Relaxed structures from a DFT study of P at the coincidence interface of Mo(110) with Si-terminated 3C-SiC(111)

They can include metastable forms and reference structures, such as a clean host or a free molecule. Learned potentials proposed many of the starting structures, and made any amorphous part.

A periodic cell (C40Mo69PSi40), relaxed in r2SCAN with the first 32 atoms held:
150
Lattice="-2.7286 7.7175 0 -10.9142 0 0 0.1092 -0.5503 23.1472" pbc="T T T"
Si -10.949 0.038 20.033
Si -5.492 0.038 20.033
Si -10.917 6.227 20.016
Si -5.46 6.227 20.016
Si -8.182 1.572 20.094
Si -2.725 1.572 20.094
Si -10.912 3.148 20.081
Si -5.455 3.148 20.081
Si -8.202 4.701 20.083
Si -2.745 4.701 20.083
C -7.278 0.025 20.551
C -1.821 0.025 20.551
C -10.006 4.699 20.576
C -4.549 4.699 20.576
C -12.711 6.24 20.667
C -7.254 6.24 20.667
C -10.028 1.592 20.796
C -4.571 1.592 20.796
C -7.26 3.145 20.77
C -1.803 3.145 20.77
Mo -10.318 -0.107 22.623
Mo -4.861 -0.107 22.623
Mo -8.581 2.448 22.64
Mo -3.124 2.448 22.64
Mo -12.339 5.031 22.587
Mo -6.882 5.031 22.587
Mo -7.63 -0.115 22.688
Mo -2.173 -0.115 22.688
Mo -11.343 2.441 22.689
Mo -5.886 2.441 22.689
Mo -9.587 5.02 22.696
Mo -4.13 5.02 22.696
Mo -9.59 1.694 1.728
Mo -6.85 1.711 1.692
Mo -4.132 1.694 1.727
Mo -1.397 1.714 1.686
Mo -10.53 4.264 1.679
Mo -7.798 4.278 1.72
Mo -5.074 4.26 1.684
Mo -2.343 4.28 1.721
Mo -11.439 6.832 1.723
Mo -8.678 6.85 1.734
Mo -5.984 6.829 1.721
Mo -3.224 6.848 1.728
Mo -10.502 0.403 3.933
Mo -5.042 0.395 3.946
Mo -2.313 0.392 3.943
Mo -11.404 2.98 3.925
Mo -8.67 2.972 3.933
Mo -3.215 2.968 3.929
Mo -12.312 5.541 3.944
Mo -6.854 5.527 3.93
Mo -7.768 0.394 3.962
Mo -5.939 2.96 3.956
Mo -4.129 5.543 3.955
Mo -9.585 5.553 3.956
Mo -1.386 1.679 6.137
Mo -11.39 6.819 6.149
Mo -5.934 6.805 6.144
Mo -9.59 1.695 6.155
Mo -6.836 1.675 6.173
Mo -4.122 1.671 6.197
Mo -10.47 4.239 6.164
Mo -7.747 4.243 6.176
Mo -5.001 4.225 6.169
Mo -2.288 4.22 6.183
Mo -8.655 6.812 6.18
Mo -3.177 6.8 6.154
P -2.248 0.329 8.013
Mo -7.843 0.439 8.335
Mo -10.53 0.351 8.376
Mo -8.672 2.969 8.433
Mo -6.746 5.422 8.443
Mo -12.228 5.452 8.42
Mo -4.034 5.541 8.376
Mo -9.504 5.601 8.427
Mo -4.954 0.335 8.485
Mo -11.355 2.947 8.463
Mo -5.883 2.919 8.461
Mo -3.182 2.875 8.462
Mo -1.963 0.101 10.317
Mo -7.141 -0.05 10.605
Mo -10.003 1.659 10.609
Mo -7.378 3.259 10.643
Mo -10.224 4.66 10.618
Mo -4.765 4.685 10.612
Mo -13.073 6.341 10.608
Mo -4.609 1.705 10.668
Mo -1.919 3.3 10.666
Mo -7.525 6.276 10.676
Si -0.162 0.114 12.485
Si -8.289 1.627 12.507
Si -2.829 1.628 12.501
Si -11.036 3.175 12.528
Si -5.585 3.19 12.54
Si -8.323 4.727 12.539
Si -2.869 4.738 12.526
Si -11.057 6.273 12.493
Si -5.566 6.311 12.474
Si -5.569 0.106 12.569
C -10.117 1.631 13.117
C -4.649 1.651 13.147
C -7.391 3.177 13.146
C -1.932 3.183 13.136
C -10.129 4.725 13.138
C -4.671 4.743 13.132
C -12.862 6.289 13.127
C -7.374 6.274 13.149
C -7.389 0.091 13.151
C -1.931 0.108 13.155
Si -7.359 0.077 15.041
Si -1.9 0.085 15.043
Si -10.087 1.622 15.022
Si -4.625 1.63 15.038
Si -7.361 3.163 15.037
Si -1.904 3.169 15.027
Si -10.089 4.713 15.031
Si -4.631 4.719 15.029
Si -12.815 6.261 15.022
Si -7.346 6.252 15.035
C -9.165 0.085 15.631
C -3.706 0.086 15.637
C -6.439 1.62 15.645
C -0.981 1.626 15.64
C -9.171 3.165 15.638
C -3.711 3.173 15.641
C -11.897 4.708 15.626
C -6.435 4.7 15.635
C -9.157 6.249 15.636
C -3.703 6.254 15.637
Si -9.137 0.068 17.534
Si -3.678 0.069 17.538
Si -11.869 4.695 17.533
Si -6.41 4.691 17.538
Si -9.138 6.233 17.544
Si -3.681 6.235 17.544
Si -6.417 1.611 17.554
Si -0.959 1.614 17.551
Si -9.146 3.156 17.553
Si -3.686 3.16 17.555
C -10.935 0.069 18.14
C -5.477 0.067 18.142
C -10.955 6.235 18.11
C -5.497 6.235 18.112
C -8.233 1.62 18.172
C -2.775 1.621 18.172
C -10.957 3.142 18.166
C -5.498 3.139 18.169
C -8.205 4.688 18.159
C -2.748 4.691 18.159

A periodic cell (C40Mo70PSi40), relaxed in r2SCAN with the first 32 atoms held:
151
Lattice="-2.7286 7.7175 0 -10.9142 0 0 0.1092 -0.5503 23.1472" pbc="T T T"
Si -10.949 0.038 20.033
Si -5.492 0.038 20.033
Si -10.917 6.227 20.016
Si -5.46 6.227 20.016
Si -8.182 1.572 20.094
Si -2.725 1.572 20.094
Si -10.912 3.148 20.081
Si -5.455 3.148 20.081
Si -8.202 4.701 20.083
Si -2.745 4.701 20.083
C -7.278 0.025 20.551
C -1.821 0.025 20.551
C -10.006 4.699 20.576
C -4.549 4.699 20.576
C -12.711 6.24 20.667
C -7.254 6.24 20.667
C -10.028 1.592 20.796
C -4.571 1.592 20.796
C -7.26 3.145 20.77
C -1.803 3.145 20.77
Mo -10.318 -0.107 22.623
Mo -4.861 -0.107 22.623
Mo -8.581 2.448 22.64
Mo -3.124 2.448 22.64
Mo -12.339 5.031 22.587
Mo -6.882 5.031 22.587
Mo -7.63 -0.115 22.688
Mo -2.173 -0.115 22.688
Mo -11.343 2.441 22.689
Mo -5.886 2.441 22.689
Mo -9.587 5.02 22.696
Mo -4.13 5.02 22.696
Mo -9.598 1.702 1.711
Mo -6.862 1.719 1.676
Mo -4.136 1.705 1.71
Mo -1.4 1.72 1.677
Mo -10.537 4.269 1.667
Mo -7.805 4.289 1.7
Mo -5.083 4.269 1.665
Mo -2.347 4.29 1.705
Mo -11.448 6.838 1.705
Mo -5.986 6.84 1.706
Mo -8.683 6.857 1.712
Mo -3.231 6.856 1.717
Mo -10.516 0.416 3.911
Mo -7.778 0.407 3.915
Mo -5.055 0.411 3.906
Mo -2.326 0.411 3.934
Mo -11.423 2.984 3.917
Mo -8.686 2.989 3.906
Mo -5.958 2.992 3.905
Mo -3.233 2.986 3.9
Mo -12.317 5.546 3.914
Mo -9.595 5.56 3.925
Mo -6.861 5.555 3.909
Mo -4.138 5.573 3.931
Mo -9.61 1.703 6.125
Mo -6.853 1.703 6.087
Mo -4.148 1.714 6.126
Mo -1.4 1.705 6.129
Mo -7.76 4.248 6.146
Mo -5.033 4.268 6.121
Mo -2.309 4.26 6.146
Mo -11.426 6.826 6.086
Mo -8.654 6.829 6.117
Mo -5.955 6.841 6.12
Mo -3.216 6.837 6.131
Mo -10.468 4.256 6.152
Mo -7.807 0.407 8.164
Mo -2.378 0.472 8.335
Mo -10.566 0.364 8.422
Mo -5.048 0.405 8.355
Mo -8.656 2.928 8.423
Mo -11.363 2.957 8.402
Mo -5.928 2.955 8.383
Mo -3.239 3.02 8.379
Mo -12.237 5.491 8.359
Mo -9.475 5.534 8.375
Mo -6.8 5.494 8.394
Mo -4.078 5.6 8.384
P -10.99 6.769 10.126
Mo -6.888 0.896 10.488
Mo -1.764 -0.05 10.613
Mo -10.002 1.592 10.605
Mo -4.356 1.68 10.565
Mo -1.891 3.133 10.615
Mo -10.275 4.517 10.612
Mo -4.764 4.648 10.589
Mo -7.359 3.437 10.662
Mo -2.294 6.13 10.699
Mo -7.427 6.367 10.658
Si -5.526 0.112 12.541
Si -8.286 1.672 12.548
Si -5.566 3.138 12.524
Si -11.025 6.234 12.541
Si -5.55 6.237 12.532
Si -0.111 0.064 12.564
Si -2.796 1.581 12.583
Si -11.042 3.117 12.557
Si -2.871 4.631 12.588
Si -8.318 4.77 12.56
C -7.377 0.081 13.108
C -12.826 6.216 13.149
C -1.901 0.05 13.212
C -10.093 1.602 13.16
C -4.622 1.628 13.18
C -1.908 3.126 13.2
C -7.384 3.204 13.171
C -10.12 4.695 13.151
C -4.662 4.676 13.185
C -7.367 6.282 13.177
Si -7.34 0.073 15.032
Si -12.8 6.228 15.048
Si -1.884 0.055 15.082
Si -10.07 1.603 15.056
Si -4.608 1.618 15.066
Si -1.887 3.141 15.081
Si -7.347 3.171 15.052
Si -10.078 4.692 15.052
Si -4.623 4.69 15.066
Si -7.335 6.251 15.057
C -9.147 0.062 15.636
C -6.429 1.615 15.646
C -9.15 6.241 15.639
C -3.692 0.075 15.664
C -0.964 1.6 15.673
C -9.158 3.152 15.656
C -3.697 3.154 15.677
C -11.881 4.685 15.652
C -6.426 4.698 15.659
C -3.686 6.227 15.662
Si -9.125 0.057 17.541
Si -9.133 6.228 17.549
Si -3.671 0.061 17.554
Si -6.412 1.605 17.558
Si -0.949 1.601 17.572
Si -9.138 3.15 17.566
Si -3.679 3.149 17.576
Si -11.859 4.684 17.552
Si -6.405 4.687 17.553
Si -3.671 6.222 17.561
C -10.924 0.058 18.147
C -5.473 0.062 18.145
C -10.947 6.227 18.116
C -5.49 6.228 18.121
C -8.227 1.612 18.174
C -2.768 1.613 18.184
C -10.949 3.133 18.176
C -5.495 3.133 18.174
C -8.201 4.684 18.164
C -2.739 4.681 18.172

A periodic cell (C40Mo70PSi40), relaxed in r2SCAN with the first 32 atoms held:
151
Lattice="-2.7286 7.7175 0 -10.9142 0 0 0.1092 -0.5503 23.1472" pbc="T T T"
Si -10.949 0.038 20.033
Si -5.492 0.038 20.033
Si -10.917 6.227 20.016
Si -5.46 6.227 20.016
Si -8.182 1.572 20.094
Si -2.725 1.572 20.094
Si -10.912 3.148 20.081
Si -5.455 3.148 20.081
Si -8.202 4.701 20.083
Si -2.745 4.701 20.083
C -7.278 0.025 20.551
C -1.821 0.025 20.551
C -10.006 4.699 20.576
C -4.549 4.699 20.576
C -12.711 6.24 20.667
C -7.254 6.24 20.667
C -10.028 1.592 20.796
C -4.571 1.592 20.796
C -7.26 3.145 20.77
C -1.803 3.145 20.77
Mo -10.318 -0.107 22.623
Mo -4.861 -0.107 22.623
Mo -8.581 2.448 22.64
Mo -3.124 2.448 22.64
Mo -12.339 5.031 22.587
Mo -6.882 5.031 22.587
Mo -7.63 -0.115 22.688
Mo -2.173 -0.115 22.688
Mo -11.343 2.441 22.689
Mo -5.886 2.441 22.689
Mo -9.587 5.02 22.696
Mo -4.13 5.02 22.696
Mo -9.618 1.725 1.712
Mo -6.881 1.741 1.677
Mo -4.163 1.725 1.711
Mo -1.423 1.74 1.677
Mo -10.561 4.291 1.667
Mo -7.827 4.309 1.702
Mo -5.104 4.293 1.666
Mo -2.369 4.31 1.702
Mo -11.47 6.861 1.707
Mo -8.709 6.88 1.717
Mo -6.012 6.863 1.707
Mo -3.249 6.881 1.716
Mo -10.559 0.454 3.908
Mo -7.829 0.453 3.93
Mo -5.106 0.461 3.914
Mo -2.37 0.456 3.927
Mo -11.461 3.025 3.912
Mo -8.736 3.028 3.902
Mo -6.008 3.03 3.911
Mo -3.274 3.029 3.899
Mo -12.361 5.596 3.919
Mo -9.643 5.611 3.921
Mo -6.911 5.599 3.911
Mo -4.189 5.616 3.929
Mo -9.663 1.751 6.141
Mo -6.943 1.773 6.128
Mo -4.208 1.763 6.13
Mo -1.47 1.754 6.12
Mo -10.538 4.315 6.13
Mo -7.844 4.317 6.124
Mo -5.084 4.331 6.106
Mo -2.381 4.319 6.115
Mo -11.476 6.906 6.114
Mo -8.753 6.909 6.142
Mo -6.03 6.912 6.122
Mo -3.291 6.902 6.13
Mo -11.46 3.011 8.346
Mo -5.973 3.095 8.322
Mo -3.313 3.071 8.346
Mo -12.358 5.549 8.318
Mo -6.883 5.589 8.28
Mo -10.628 0.442 8.404
Mo -7.931 0.539 8.401
Mo -5.221 0.515 8.393
Mo -2.482 0.514 8.399
Mo -8.782 3.051 8.41
Mo -9.668 5.674 8.367
Mo -4.157 5.679 8.404
P -8.196 4.656 10.243
Mo -4.351 1.668 10.539
Mo -10.614 4.611 10.524
Mo -9.951 1.55 10.604
Mo -7.048 2.531 10.585
Mo -1.911 3.042 10.591
Mo -4.62 4.551 10.595
Mo -12.919 6.266 10.592
Mo -6.951 6.704 10.557
Mo -7.063 -0.151 10.652
Mo -1.636 -0.018 10.668
Si -8.206 1.496 12.54
Si -10.956 3.056 12.527
Si -5.446 3.091 12.547
Si -8.203 4.638 12.541
Si -2.739 4.629 12.517
Si -10.96 6.168 12.547
Si -10.909 -0.006 12.596
Si -5.442 0.046 12.563
Si -2.737 1.526 12.58
Si -5.435 6.184 12.554
C -7.288 3.084 13.114
C -10.008 4.614 13.126
C -7.271 6.172 13.139
C -7.277 -0.024 13.172
C -1.802 0.004 13.21
C -10.006 1.539 13.162
C -4.543 1.562 13.212
C -1.829 3.079 13.182
C -4.541 4.634 13.163
C -12.742 6.169 13.201
Si -7.284 3.095 15.034
Si -10.017 4.639 15.04
Si -7.275 6.19 15.046
Si -7.282 0.004 15.054
Si -1.819 0.017 15.08
Si -10.012 1.561 15.056
Si -4.552 1.569 15.082
Si -1.832 3.102 15.063
Si -4.549 4.648 15.053
Si -12.739 6.185 15.074
C -9.097 3.106 15.649
C -6.367 4.638 15.637
C -9.088 6.182 15.645
C -9.093 0.024 15.652
C -3.637 0.022 15.657
C -6.377 1.558 15.657
C -0.911 1.565 15.672
C -3.641 3.114 15.677
C -11.821 4.639 15.654
C -3.634 6.188 15.67
Si -9.094 0.034 17.548
Si -6.371 4.654 17.543
Si -3.639 0.03 17.551
Si -6.382 1.576 17.562
Si -0.918 1.578 17.569
Si -9.102 3.123 17.562
Si -3.646 3.125 17.575
Si -11.823 4.656 17.552
Si -9.097 6.195 17.551
Si -3.642 6.196 17.564
C -5.445 0.036 18.145
C -10.917 6.204 18.117
C -5.464 6.2 18.119
C -10.899 0.037 18.15
C -8.199 1.591 18.179
C -2.741 1.589 18.18
C -10.918 3.11 18.177
C -5.466 3.108 18.174
C -8.169 4.658 18.165
C -2.709 4.659 18.173

A periodic cell (C40Mo69PSi40), relaxed in r2SCAN with the first 32 atoms held:
150
Lattice="-2.7286 7.7175 0 -10.9142 0 0 0.1092 -0.5503 23.1472" pbc="T T T"
Si -10.949 0.038 20.033
Si -5.492 0.038 20.033
Si -10.917 6.227 20.016
Si -5.46 6.227 20.016
Si -8.182 1.572 20.094
Si -2.725 1.572 20.094
Si -10.912 3.148 20.081
Si -5.455 3.148 20.081
Si -8.202 4.701 20.083
Si -2.745 4.701 20.083
C -7.278 0.025 20.551
C -1.821 0.025 20.551
C -10.006 4.699 20.576
C -4.549 4.699 20.576
C -12.711 6.24 20.667
C -7.254 6.24 20.667
C -10.028 1.592 20.796
C -4.571 1.592 20.796
C -7.26 3.145 20.77
C -1.803 3.145 20.77
Mo -10.318 -0.107 22.623
Mo -4.861 -0.107 22.623
Mo -8.581 2.448 22.64
Mo -3.124 2.448 22.64
Mo -12.339 5.031 22.587
Mo -6.882 5.031 22.587
Mo -7.63 -0.115 22.688
Mo -2.173 -0.115 22.688
Mo -11.343 2.441 22.689
Mo -5.886 2.441 22.689
Mo -9.587 5.02 22.696
Mo -4.13 5.02 22.696
Mo -9.621 1.738 1.727
Mo -4.164 1.742 1.732
Mo -6.881 1.757 1.693
Mo -1.426 1.759 1.691
Mo -10.562 4.307 1.68
Mo -7.828 4.324 1.714
Mo -5.106 4.306 1.678
Mo -2.372 4.326 1.722
Mo -11.468 6.878 1.725
Mo -8.711 6.896 1.732
Mo -6.011 6.881 1.723
Mo -3.254 6.893 1.735
Mo -10.562 0.486 3.939
Mo -5.105 0.497 3.939
Mo -2.368 0.492 3.95
Mo -11.47 3.055 3.944
Mo -8.74 3.051 3.915
Mo -6.018 3.063 3.94
Mo -3.288 3.07 3.943
Mo -12.367 5.625 3.945
Mo -6.909 5.625 3.929
Mo -7.827 0.48 3.965
Mo -9.645 5.639 3.951
Mo -4.191 5.645 3.961
Mo -10.546 4.351 6.144
Mo -6.032 6.969 6.141
Mo -9.663 1.805 6.17
Mo -6.937 1.827 6.175
Mo -4.225 1.823 6.175
Mo -1.477 1.797 6.162
Mo -7.841 4.369 6.156
Mo -5.095 4.378 6.191
Mo -2.387 4.364 6.174
Mo -3.288 6.939 6.185
Mo -11.492 6.951 6.159
Mo -8.77 6.962 6.162
P -6.986 5.73 8.029
Mo -10.636 0.48 8.436
Mo -5.207 0.539 8.39
Mo -7.924 0.597 8.431
Mo -2.509 0.605 8.444
Mo -11.444 3.075 8.41
Mo -3.322 3.116 8.443
Mo -12.322 5.583 8.361
Mo -9.613 5.725 8.375
Mo -8.766 3.109 8.454
Mo -6.018 3.213 8.46
Mo -4.239 5.75 8.461
Mo -7.224 6.099 10.325
Mo -7.026 -0.177 10.625
Mo -9.912 1.549 10.632
Mo -4.442 1.528 10.62
Mo -1.833 3.01 10.637
Mo -10.12 4.537 10.597
Mo -12.886 6.272 10.619
Mo -1.644 -0.115 10.684
Mo -7.283 2.902 10.671
Mo -4.588 4.49 10.655
Si -8.181 4.604 12.443
Si -5.404 -0.08 12.501
Si -8.17 1.469 12.539
Si -2.714 1.499 12.537
Si -10.922 3.047 12.519
Si -5.462 3.022 12.533
Si -2.745 4.603 12.509
Si -10.922 6.137 12.502
Si -5.479 6.118 12.494
Si -10.9 -0.028 12.577
C -7.245 -0.059 13.136
C -1.814 -0.049 13.15
C -9.991 1.51 13.148
C -4.529 1.481 13.133
C -7.274 3.04 13.13
C -1.81 3.055 13.141
C -9.993 4.592 13.11
C -4.549 4.581 13.139
C -7.259 6.114 13.149
C -12.721 6.136 13.158
Si -7.265 -0.02 15.027
Si -1.82 -0.019 15.038
Si -10.002 1.536 15.041
Si -4.547 1.525 15.031
Si -7.28 3.074 15.022
Si -1.82 3.076 15.034
Si -9.998 4.618 15.015
Si -4.547 4.615 15.028
Si -7.268 6.15 15.039
Si -12.723 6.157 15.043
C -9.081 -0.002 15.631
C -3.63 -0.008 15.634
C -6.364 1.533 15.635
C -0.908 1.533 15.641
C -9.091 3.084 15.64
C -3.635 3.077 15.639
C -11.81 4.613 15.632
C -6.357 4.609 15.635
C -9.081 6.159 15.636
C -3.625 6.161 15.639
Si -9.088 0.018 17.534
Si -3.634 0.015 17.536
Si -6.373 1.56 17.548
Si -11.819 4.64 17.537
Si -6.365 4.639 17.538
Si -9.094 6.181 17.543
Si -3.637 6.182 17.545
Si -0.916 1.56 17.552
Si -9.098 3.109 17.554
Si -3.642 3.105 17.554
C -10.895 0.023 18.14
C -5.44 0.023 18.14
C -10.915 6.19 18.111
C -5.459 6.188 18.112
C -8.194 1.577 18.169
C -2.737 1.575 18.17
C -10.916 3.095 18.168
C -5.46 3.094 18.168
C -8.165 4.645 18.161
C -2.708 4.644 18.159

A periodic cell (C40Mo69PSi40), relaxed in r2SCAN with the first 32 atoms held:
150
Lattice="-2.7286 7.7175 0 -10.9142 0 0 0.1092 -0.5503 23.1472" pbc="T T T"
Si -10.949 0.038 20.033
Si -5.492 0.038 20.033
Si -10.917 6.227 20.016
Si -5.46 6.227 20.016
Si -8.182 1.572 20.094
Si -2.725 1.572 20.094
Si -10.912 3.148 20.081
Si -5.455 3.148 20.081
Si -8.202 4.701 20.083
Si -2.745 4.701 20.083
C -7.278 0.025 20.551
C -1.821 0.025 20.551
C -10.006 4.699 20.576
C -4.549 4.699 20.576
C -12.711 6.24 20.667
C -7.254 6.24 20.667
C -10.028 1.592 20.796
C -4.571 1.592 20.796
C -7.26 3.145 20.77
C -1.803 3.145 20.77
Mo -10.318 -0.107 22.623
Mo -4.861 -0.107 22.623
Mo -8.581 2.448 22.64
Mo -3.124 2.448 22.64
Mo -12.339 5.031 22.587
Mo -6.882 5.031 22.587
Mo -7.63 -0.115 22.688
Mo -2.173 -0.115 22.688
Mo -11.343 2.441 22.689
Mo -5.886 2.441 22.689
Mo -9.587 5.02 22.696
Mo -4.13 5.02 22.696
Mo -9.612 1.711 1.722
Mo -6.876 1.724 1.684
Mo -4.163 1.708 1.725
Mo -1.424 1.725 1.685
Mo -10.558 4.276 1.67
Mo -7.824 4.294 1.715
Mo -5.103 4.276 1.676
Mo -2.37 4.294 1.709
Mo -11.466 6.845 1.714
Mo -6.012 6.844 1.715
Mo -8.706 6.864 1.727
Mo -3.252 6.865 1.724
Mo -10.559 0.426 3.918
Mo -7.818 0.425 3.95
Mo -5.096 0.43 3.936
Mo -11.462 2.996 3.921
Mo -8.726 2.995 3.913
Mo -6.007 2.999 3.941
Mo -3.275 3.002 3.92
Mo -12.36 5.568 3.921
Mo -9.634 5.58 3.945
Mo -6.899 5.565 3.937
Mo -4.187 5.582 3.941
Mo -2.371 0.42 3.952
Mo -9.658 1.727 6.143
Mo -1.467 1.71 6.135
Mo -10.544 4.263 6.114
Mo -2.38 4.271 6.134
Mo -11.49 6.876 6.129
Mo -3.283 6.857 6.145
Mo -6.919 1.717 6.163
Mo -4.212 1.706 6.168
Mo -7.817 4.287 6.195
Mo -5.091 4.275 6.162
Mo -8.721 6.862 6.154
Mo -6.017 6.859 6.166
Mo -9.705 5.607 8.276
Mo -10.624 0.417 8.41
Mo -7.929 0.478 8.367
Mo -2.448 0.497 8.386
Mo -11.437 2.972 8.377
Mo -8.753 2.983 8.416
Mo -5.963 2.981 8.434
Mo -3.296 3.005 8.387
Mo -12.363 5.489 8.353
Mo -6.802 5.475 8.438
Mo -4.135 5.64 8.413
Mo -5.176 0.398 8.459
P -8.278 5.772 10.256
Mo -10.418 4.54 10.541
Mo -1.637 -0.132 10.647
Mo -9.926 1.633 10.613
Mo -4.513 1.701 10.647
Mo -1.911 3.128 10.615
Mo -4.613 4.551 10.632
Mo -12.868 6.289 10.612
Mo -7.029 -0.119 10.66
Mo -7.4 3.38 10.691
Si -5.432 0.029 12.532
Si -8.191 1.59 12.504
Si -2.752 1.559 12.515
Si -10.965 3.108 12.541
Si -5.514 3.143 12.544
Si -2.769 4.675 12.523
Si -10.963 6.217 12.517
Si -5.513 6.187 12.493
Si -10.931 0.044 12.57
Si -8.21 4.714 12.593
C -7.281 0.044 13.129
C -1.842 0.027 13.147
C -10.015 1.585 13.137
C -4.567 1.592 13.137
C -1.845 3.114 13.149
C -10.029 4.677 13.131
C -7.309 3.134 13.164
C -4.568 4.668 13.158
C -12.755 6.215 13.172
C -7.283 6.226 13.188
Si -7.289 0.042 15.026
Si -1.84 0.038 15.037
Si -10.02 1.588 15.04
Si -4.567 1.593 15.035
Si -1.847 3.123 15.04
Si -10.031 4.674 15.04
Si -4.566 4.673 15.042
Si -7.301 3.132 15.05
Si -12.749 6.213 15.053
Si -7.284 6.222 15.061
C -9.1 0.05 15.634
C -3.646 0.058 15.646
C -6.383 1.586 15.643
C -0.923 1.583 15.644
C -9.115 3.134 15.65
C -11.838 4.662 15.641
C -6.376 4.666 15.65
C -9.105 6.216 15.643
C -3.646 6.215 15.648
C -3.655 3.132 15.653
Si -9.099 0.049 17.537
Si -3.643 0.052 17.543
Si -11.835 4.67 17.543
Si -6.375 4.671 17.546
Si -9.108 6.214 17.548
Si -3.65 6.215 17.55
Si -6.384 1.59 17.554
Si -0.926 1.59 17.554
Si -9.112 3.138 17.561
Si -3.654 3.137 17.561
C -10.904 0.05 18.143
C -5.449 0.05 18.143
C -10.927 6.216 18.114
C -5.469 6.218 18.116
C -8.203 1.603 18.173
C -2.745 1.604 18.177
C -10.928 3.121 18.172
C -5.47 3.12 18.173
C -8.177 4.672 18.163
C -2.72 4.672 18.164

A periodic cell (C40Mo70PSi40), relaxed in r2SCAN with the first 32 atoms held:
151
Lattice="-2.7286 7.7175 0 -10.9142 0 0 0.1092 -0.5503 23.1472" pbc="T T T"
Si -10.949 0.038 20.033
Si -5.492 0.038 20.033
Si -10.917 6.227 20.016
Si -5.46 6.227 20.016
Si -8.182 1.572 20.094
Si -2.725 1.572 20.094
Si -10.912 3.148 20.081
Si -5.455 3.148 20.081
Si -8.202 4.701 20.083
Si -2.745 4.701 20.083
C -7.278 0.025 20.551
C -1.821 0.025 20.551
C -10.006 4.699 20.576
C -4.549 4.699 20.576
C -12.711 6.24 20.667
C -7.254 6.24 20.667
C -10.028 1.592 20.796
C -4.571 1.592 20.796
C -7.26 3.145 20.77
C -1.803 3.145 20.77
Mo -10.318 -0.107 22.623
Mo -4.861 -0.107 22.623
Mo -8.581 2.448 22.64
Mo -3.124 2.448 22.64
Mo -12.339 5.031 22.587
Mo -6.882 5.031 22.587
Mo -7.63 -0.115 22.688
Mo -2.173 -0.115 22.688
Mo -11.343 2.441 22.689
Mo -5.886 2.441 22.689
Mo -9.587 5.02 22.696
Mo -4.13 5.02 22.696
Mo -9.585 1.719 1.71
Mo -6.85 1.733 1.677
Mo -4.131 1.716 1.712
Mo -1.396 1.733 1.674
Mo -10.53 4.282 1.664
Mo -7.794 4.304 1.705
Mo -5.072 4.282 1.664
Mo -2.338 4.304 1.701
Mo -11.434 6.854 1.706
Mo -8.678 6.87 1.715
Mo -5.98 6.853 1.707
Mo -3.219 6.872 1.712
Mo -10.493 0.442 3.902
Mo -7.762 0.439 3.934
Mo -5.037 0.443 3.916
Mo -2.303 0.435 3.921
Mo -11.397 3.02 3.908
Mo -8.67 3.019 3.901
Mo -5.945 3.014 3.913
Mo -3.214 3.016 3.9
Mo -12.296 5.581 3.907
Mo -9.574 5.602 3.925
Mo -6.842 5.579 3.912
Mo -4.119 5.592 3.925
Mo -9.575 1.749 6.131
Mo -4.127 1.737 6.118
Mo -6.828 1.75 6.12
Mo -1.368 1.752 6.09
Mo -10.451 4.319 6.122
Mo -7.737 4.309 6.134
Mo -4.996 4.302 6.137
Mo -2.273 4.297 6.131
Mo -11.381 6.886 6.112
Mo -8.633 6.878 6.138
Mo -5.921 6.875 6.108
Mo -3.175 6.864 6.122
Mo -2.298 0.492 8.215
Mo -10.438 0.426 8.348
Mo -7.767 0.529 8.326
Mo -5.03 0.418 8.428
Mo -5.876 3.02 8.382
Mo -3.211 2.998 8.36
Mo -11.317 3.056 8.352
Mo -8.639 3.088 8.364
Mo -12.186 5.546 8.384
Mo -6.72 5.573 8.415
Mo -3.983 5.583 8.393
Mo -9.481 5.665 8.397
P -1.037 1.505 10.136
Mo -9.599 1.578 10.532
Mo -4.962 7.219 10.531
Mo -7.179 -0.079 10.614
Mo -4.595 1.639 10.632
Mo -7.315 3.169 10.615
Mo -2.113 3.584 10.605
Mo -10.197 4.649 10.613
Mo -4.807 4.55 10.573
Mo -12.995 6.321 10.638
Mo -7.556 6.187 10.687
Si -0.124 0.048 12.501
Si -2.879 1.585 12.482
Si -11.03 3.153 12.483
Si -11.046 6.228 12.524
Si -5.575 0.03 12.593
Si -8.244 1.565 12.597
Si -5.585 3.115 12.574
Si -8.331 4.642 12.564
Si -2.902 4.733 12.617
Si -5.633 6.164 12.628
C -1.943 0.051 13.118
C -10.126 1.598 13.114
C -1.941 3.13 13.109
C -7.375 0.025 13.214
C -4.665 1.576 13.173
C -7.379 3.123 13.2
C -10.133 4.674 13.159
C -4.685 4.657 13.226
C -12.85 6.246 13.189
C -7.417 6.188 13.219
Si -1.902 0.045 15.029
Si -10.09 1.594 15.027
Si -1.906 3.129 15.02
Si -10.094 4.674 15.048
Si -7.356 0.035 15.086
Si -4.629 1.584 15.061
Si -7.358 3.127 15.081
Si -4.637 4.665 15.096
Si -12.811 6.23 15.062
Si -7.367 6.205 15.09
C -3.705 0.044 15.649
C -0.986 1.589 15.633
C -11.901 4.667 15.639
C -9.167 0.06 15.654
C -6.437 1.583 15.676
C -9.174 3.132 15.657
C -3.706 3.125 15.665
C -6.442 4.663 15.682
C -9.169 6.206 15.678
C -3.707 6.222 15.655
Si -3.676 0.046 17.547
Si -9.14 0.053 17.548
Si -11.872 4.671 17.542
Si -6.416 1.589 17.572
Si -0.962 1.592 17.551
Si -9.149 3.135 17.566
Si -3.682 3.134 17.569
Si -6.413 4.669 17.567
Si -9.145 6.209 17.568
Si -3.685 6.218 17.556
C -5.476 0.047 18.15
C -10.938 0.054 18.145
C -10.962 6.217 18.119
C -5.499 6.216 18.123
C -8.234 1.604 18.182
C -2.773 1.6 18.178
C -10.96 3.122 18.171
C -5.496 3.12 18.181
C -8.21 4.668 18.175
C -2.75 4.673 18.165
